Relaxed crystal structures

Bi2Mn2Te5 (P-3m1), relaxed in r2SCAN+rVV10:
{"group": "P-3m1", "cell": {"a": 4.261, "c": 17.326}, "sites": [["Te", "1a", 0, 0, 0], ["Mn", "2d", "1/3", "2/3", 0.0945], ["Te", "2d", "2/3", "1/3", 0.1839], ["Bi", "2c", 0, 0, 0.3083], ["Te", "2d", "1/3", "2/3", 0.4099]]}

Mn4SiTe2 (P4/nmm), relaxed in r2SCAN+rVV10:
{"group": "P4/nmm", "origin": 1, "cell": {"a": 4.208, "c": 18.263}, "sites": [["Mn", "2a", 0, 0, 0], ["Mn", "4f", 0, 0, 0.1566], ["Mn", "2b", 0, 0, 0.5], ["Si", "2c", 0, 0.5, 0.0785], ["Te", "2c", 0, 0.5, 0.7502], ["Te", "2c", 0, 0.5, 0.4072]]}

Mn4SnTe2 (P4/nmm), relaxed in r2SCAN+rVV10:
{"group": "P4/nmm", "origin": 1, "cell": {"a": 4.417, "c": 18.44}, "sites": [["Mn", "2a", 0, 0, 0], ["Mn", "4f", 0, 0, 0.1768], ["Mn", "2b", 0, 0, 0.5], ["Sn", "2c", 0, 0.5, 0.0883], ["Te", "2c", 0, 0.5, 0.7363], ["Te", "2c", 0, 0.5, 0.413]]}
